Relaxed point defects in LaSeS (P21/c)

Each is one defect in a periodic cell, named by the atoms that it adds and removes. Nearby atoms may have rearranged, and its site needn't be the most stable one. Unless it was free, the lattice is the bulk crystal's, which may come from another functional.

One Se vacancy (La16S16Se15), relaxed in r2SCAN:
47
Lattice="8.3712 0 8.4017 0.0322 8.3786 -8.3972 -0.0322 8.3786 8.3972" pbc="T T T"
La 1.779 9.335 -5.245
S 1.145 7.376 -3.153
S 1.092 11.595 -3.189
La 1.892 9.52 -1.152
La 1.802 13.699 -1.068
La 1.859 5.336 -1.042
Se 4.192 7.486 -0.934
Se 4.205 9.109 0.965
S 1.18 11.461 1.016
Se 4.211 13.264 0.953
S 1.108 3.086 1.114
La 6.559 7.145 1.095
S 1.115 7.274 1.073
S 1.104 15.661 1.068
Se 4.218 4.715 1.187
La 1.704 5.185 3.128
S 7.288 5.155 3.133
La 1.798 9.319 3.115
S 7.242 9.363 3.142
La 1.855 13.513 3.114
Se 4.157 7.063 3.23
Se 4.17 11.285 3.197
Se 4.168 15.602 3.219
Se 4.165 1.663 4.994
Se 4.182 5.488 5.166
Se 4.191 9.727 5.202
Se 4.19 13.955 5.225
La 6.658 3.283 5.279
S 1.06 7.394 5.264
La 6.595 7.469 5.276
S 1.156 11.576 5.278
La 6.539 11.69 5.273
Se 4.152 3.296 7.192
S 7.253 1.099 7.345
S 7.28 5.278 7.34
La 1.752 9.535 7.336
S 7.293 9.466 7.303
Se 4.142 7.584 7.433
S 7.248 13.638 7.354
Se 4.141 11.693 7.526
La 6.68 11.388 9.396
La 6.529 2.98 9.462
La 6.562 7.158 9.487
Se 4.198 9.1 9.468
S 7.185 5.211 11.532
S 7.219 9.451 11.521
La 6.465 7.567 13.689

One Se vacancy (La16S16Se15, charge +2), loosely relaxed in r2SCAN:
47
Lattice="8.3712 0 8.4017 0.0322 8.3786 -8.3972 -0.0322 8.3786 8.3972" pbc="T T T"
La 1.787 9.26 -5.221
S 1.227 11.529 -3.22
S 1.115 7.353 -3.142
Se 4.224 9.402 -2.832
La 1.774 5.346 -1.131
La 1.826 13.739 -1.108
Se 4.203 7.687 -1.024
La 1.72 9.574 -1.011
Se 4.195 5.109 0.893
Se 4.218 13.368 0.947
S 1.101 7.322 1.044
S 1.102 11.507 1.042
S 1.191 3.093 1.148
La 6.669 7.246 1.089
Se 4.218 9.244 1.1
S 1.152 15.665 1.073
S 7.226 5.14 3.125
La 1.712 5.205 3.092
La 1.704 9.327 3.144
La 1.775 13.481 3.1
Se 4.173 7.074 3.171
S 7.295 9.359 3.155
Se 4.176 11.156 3.19
Se 4.174 15.413 3.185
Se 4.192 5.393 5.041
Se 4.193 13.814 5.111
S 1.112 7.396 5.244
Se 4.192 9.665 5.215
La 6.611 11.619 5.248
La 6.64 3.221 5.337
La 6.574 7.417 5.252
S 1.107 11.553 5.272
S 7.247 5.263 7.348
S 7.22 9.492 7.308
S 7.279 13.658 7.313
S 7.274 1.075 7.373
Se 4.172 3.405 7.445
Se 4.141 7.684 7.41
La 1.75 9.584 7.36
Se 4.17 11.839 7.394
Se 4.212 9.129 9.386
La 6.612 11.47 9.382
La 6.607 3.037 9.477
La 6.57 7.209 9.465
S 7.216 5.208 11.524
S 7.079 9.499 11.56
La 6.585 7.386 13.634

One Se vacancy (La16S16Se15, charge -2), loosely relaxed in r2SCAN:
47
Lattice="8.3712 0 8.4017 0.0322 8.3786 -8.3972 -0.0322 8.3786 8.3972" pbc="T T T"
La 1.681 9.428 -5.212
S 1.041 11.557 -3.214
S 1.127 7.364 -3.14
La 1.895 13.665 -1.161
La 1.866 9.455 -1.106
La 1.88 5.285 -1.018
Se 4.198 7.419 -0.956
Se 4.199 9.178 0.956
S 1.251 11.502 1.005
S 1.014 3.135 1.121
La 6.572 7.215 1.06
S 1.087 7.327 1.062
S 1.134 15.72 1.065
Se 4.21 4.863 1.196
La 1.624 5.228 3.096
S 7.39 5.169 3.139
Se 4.201 6.929 3.136
S 7.158 9.37 3.139
La 2.023 13.623 3.111
La 1.941 9.369 3.176
Se 4.19 11.419 3.163
Se 4.178 5.08 4.864
Se 4.179 1.427 5.098
S 1.084 7.342 5.236
La 6.734 3.194 5.251
La 6.515 7.318 5.251
S 1.23 11.55 5.313
La 6.401 11.596 5.285
Se 4.173 9.371 5.435
Se 4.186 13.876 5.358
Se 4.172 3.16 6.967
S 7.26 5.257 7.319
Se 4.182 7.418 7.265
S 7.274 13.629 7.35
S 7.265 1.07 7.363
S 7.262 9.458 7.358
La 1.838 9.445 7.452
Se 4.171 11.545 7.733
Se 4.164 5.31 9.242
La 6.367 3.114 9.422
La 6.452 7.369 9.431
La 6.726 11.482 9.46
Se 4.173 9.599 9.841
S 7.1 5.288 11.54
Se 4.174 7.714 11.58
S 7.328 9.499 11.566
La 6.477 7.471 13.685

One Se vacancy (La16S16Se15, charge -1, atomic moments summing to 0.7 μB), loosely relaxed in r2SCAN:
47
Lattice="8.3712 0 8.4017 0.0322 8.3786 -8.3972 -0.0322 8.3786 8.3972" pbc="T T T"
La 1.654 9.433 -5.217
S 1.025 11.558 -3.208
S 1.139 7.375 -3.135
La 1.841 9.46 -1.094
La 1.85 13.647 -1.144
La 1.859 5.279 -1.031
Se 4.202 7.415 -0.965
Se 4.202 9.173 0.944
S 1.264 11.506 1.013
S 1.008 3.139 1.119
La 6.598 7.228 1.068
S 1.096 7.317 1.056
S 1.136 15.719 1.063
Se 4.198 4.824 1.227
La 1.596 5.234 3.106
S 7.397 5.174 3.136
S 7.144 9.375 3.141
La 2.027 13.624 3.116
Se 4.197 6.94 3.151
La 1.941 9.363 3.175
Se 4.194 11.416 3.154
Se 4.183 5.092 4.875
Se 4.169 1.476 5.074
La 6.559 7.331 5.247
La 6.772 3.196 5.256
S 1.089 7.337 5.253
S 1.25 11.542 5.313
La 6.394 11.601 5.283
Se 4.185 13.885 5.359
Se 4.171 9.358 5.466
Se 4.173 3.162 6.966
S 7.258 1.063 7.347
S 7.263 5.267 7.316
Se 4.177 7.402 7.278
La 1.798 9.449 7.444
S 7.256 9.449 7.357
S 7.262 13.634 7.356
Se 4.169 11.55 7.727
Se 4.162 5.313 9.225
La 6.373 3.107 9.414
La 6.497 7.354 9.442
La 6.758 11.486 9.45
Se 4.171 9.607 9.837
S 7.087 5.283 11.53
Se 4.167 7.707 11.56
S 7.33 9.497 11.561
La 6.502 7.456 13.669

One Se vacancy (La16S16Se15), loosely relaxed in HSE06:
47
Lattice="8.3712 0 8.4017 0.0322 8.3786 -8.3972 -0.0322 8.3786 8.3972" pbc="T T T"
La 1.788 9.316 -5.239
S 1.107 11.596 -3.193
S 1.143 7.371 -3.149
La 1.901 9.533 -1.154
La 1.816 13.715 -1.076
La 1.85 5.348 -1.044
Se 4.19 7.505 -0.91
Se 4.212 13.25 0.933
Se 4.205 9.095 0.971
S 1.181 11.459 1.015
S 1.11 3.085 1.116
La 6.566 7.137 1.098
S 1.111 7.27 1.074
S 1.108 15.659 1.068
Se 4.226 4.716 1.161
La 1.708 5.182 3.124
S 7.284 5.151 3.13
La 1.786 9.309 3.117
S 7.248 9.358 3.139
La 1.847 13.495 3.105
Se 4.155 7.055 3.231
Se 4.165 11.248 3.205
Se 4.163 15.539 3.257
Se 4.163 1.647 5.009
Se 4.186 5.497 5.141
Se 4.195 9.753 5.19
Se 4.194 13.95 5.209
La 6.639 3.291 5.28
S 1.062 7.403 5.267
La 6.587 7.481 5.274
S 1.146 11.579 5.275
La 6.555 11.691 5.269
Se 4.152 3.312 7.208
S 7.271 5.285 7.337
S 7.295 9.471 7.297
La 1.748 9.561 7.332
S 7.258 13.642 7.348
S 7.251 1.105 7.351
Se 4.136 7.647 7.462
Se 4.143 11.732 7.517
La 6.681 11.386 9.384
La 6.53 2.972 9.464
La 6.556 7.146 9.494
Se 4.209 9.082 9.454
S 7.189 5.205 11.536
S 7.206 9.448 11.519
La 6.459 7.577 13.697

One Se vacancy (La16S16Se15, charge -2), relaxed in HSE06:
47
Lattice="8.3712 0 8.4017 0.0322 8.3786 -8.3972 -0.0322 8.3786 8.3972" pbc="T T T"
La 1.668 9.433 -5.2
S 1.033 11.557 -3.208
S 1.133 7.377 -3.139
La 1.897 13.673 -1.187
La 1.866 9.453 -1.087
La 1.907 5.288 -1.038
Se 4.199 7.448 -0.922
Se 4.205 9.154 0.971
S 1.257 11.504 0.992
S 1.01 3.138 1.119
La 6.584 7.206 1.06
S 1.082 7.317 1.068
S 1.138 15.718 1.064
Se 4.207 4.819 1.168
La 1.611 5.228 3.09
S 7.401 5.177 3.129
Se 4.196 6.922 3.129
S 7.151 9.357 3.143
La 2.069 13.616 3.094
La 1.936 9.368 3.184
Se 4.19 11.383 3.164
Se 4.18 5.116 4.826
Se 4.181 1.476 5.132
La 6.752 3.214 5.248
S 1.074 7.346 5.23
La 6.523 7.318 5.247
S 1.239 11.542 5.321
La 6.375 11.615 5.288
Se 4.193 13.898 5.345
Se 4.168 9.349 5.473
Se 4.172 3.15 6.946
Se 4.179 7.463 7.246
S 7.271 5.257 7.313
S 7.264 1.08 7.359
S 7.258 9.458 7.359
S 7.278 13.623 7.355
La 1.823 9.448 7.474
Se 4.172 11.524 7.744
Se 4.166 5.308 9.19
La 6.352 3.11 9.426
La 6.441 7.356 9.425
La 6.735 11.473 9.458
Se 4.176 9.55 9.885
S 7.09 5.297 11.537
Se 4.168 7.735 11.576
S 7.32 9.501 11.577
La 6.462 7.481 13.696

One Se vacancy (La16S16Se15, charge +2), relaxed in HSE06:
47
Lattice="8.3712 0 8.4017 0.0322 8.3786 -8.3972 -0.0322 8.3786 8.3972" pbc="T T T"
La 1.756 9.229 -5.221
S 1.214 11.527 -3.229
S 1.103 7.347 -3.137
Se 4.233 9.385 -2.815
La 1.776 5.365 -1.123
La 1.83 13.758 -1.107
Se 4.201 7.756 -1.022
La 1.707 9.585 -1.025
Se 4.207 5.083 0.887
Se 4.22 13.353 0.933
S 1.111 11.494 1.047
S 1.176 3.084 1.148
La 6.67 7.232 1.094
S 1.093 7.333 1.052
Se 4.219 9.234 1.071
S 1.146 15.662 1.073
S 7.243 5.136 3.128
La 1.724 5.197 3.081
S 7.275 9.355 3.15
La 1.786 13.48 3.093
Se 4.189 7.024 3.18
La 1.72 9.315 3.152
Se 4.174 11.125 3.188
Se 4.176 15.393 3.197
Se 4.194 5.389 5.035
Se 4.197 13.838 5.111
S 1.105 7.39 5.239
Se 4.205 9.688 5.189
La 6.65 3.227 5.341
La 6.566 7.423 5.254
S 1.111 11.569 5.27
La 6.604 11.622 5.25
S 7.247 5.265 7.348
S 7.219 9.496 7.31
La 1.753 9.598 7.346
S 7.281 13.661 7.311
S 7.278 1.078 7.37
Se 4.163 3.428 7.438
Se 4.139 7.735 7.437
Se 4.161 11.855 7.402
Se 4.214 9.126 9.395
La 6.61 11.467 9.378
La 6.598 3.03 9.473
La 6.56 7.201 9.467
S 7.222 5.206 11.529
S 7.103 9.499 11.569
La 6.587 7.389 13.637

One Se vacancy (La16S16Se15, charge -1, atomic moments summing to 0.7 μB), relaxed in HSE06:
47
Lattice="8.3712 0 8.4017 0.0322 8.3786 -8.3972 -0.0322 8.3786 8.3972" pbc="T T T"
La 1.639 9.436 -5.207
S 1.017 11.56 -3.203
S 1.149 7.384 -3.139
La 1.842 13.653 -1.162
La 1.84 9.459 -1.082
La 1.882 5.282 -1.047
Se 4.203 7.44 -0.942
Se 4.206 9.146 0.953
S 1.27 11.506 0.997
S 1.001 3.136 1.117
La 6.605 7.217 1.07
S 1.097 7.311 1.065
S 1.138 15.721 1.059
Se 4.193 4.787 1.195
La 1.582 5.23 3.097
S 7.411 5.181 3.132
S 7.138 9.361 3.146
La 2.069 13.615 3.093
Se 4.19 6.938 3.153
La 1.94 9.366 3.187
Se 4.192 11.384 3.156
Se 4.188 5.139 4.844
Se 4.168 1.529 5.115
S 1.08 7.338 5.246
La 6.573 7.336 5.248
La 6.794 3.214 5.253
S 1.265 11.537 5.317
La 6.372 11.616 5.283
Se 4.193 13.907 5.338
Se 4.169 9.331 5.513
Se 4.172 3.163 6.951
S 7.252 1.073 7.35
S 7.267 5.265 7.31
Se 4.174 7.433 7.268
S 7.253 9.448 7.363
S 7.258 13.627 7.361
La 1.781 9.452 7.461
Se 4.168 11.537 7.741
Se 4.169 5.313 9.166
La 6.358 3.102 9.424
La 6.494 7.342 9.439
La 6.766 11.475 9.452
Se 4.177 9.548 9.864
S 7.075 5.294 11.531
Se 4.159 7.727 11.549
S 7.332 9.497 11.569
La 6.49 7.471 13.675
